Relaxed crystal structures

LaRhTeO6 (P312), relaxed in r2SCAN+rVV10:
{"group": "P312", "cell": {"a": 5.225, "c": 5.166}, "sites": [["La", "1a", 0, 0, 0], ["Rh", "1d", "1/3", "2/3", 0.5], ["Te", "1f", "2/3", "1/3", 0.5], ["O", "6l", 0.3727, 0.014, 0.7097]]}
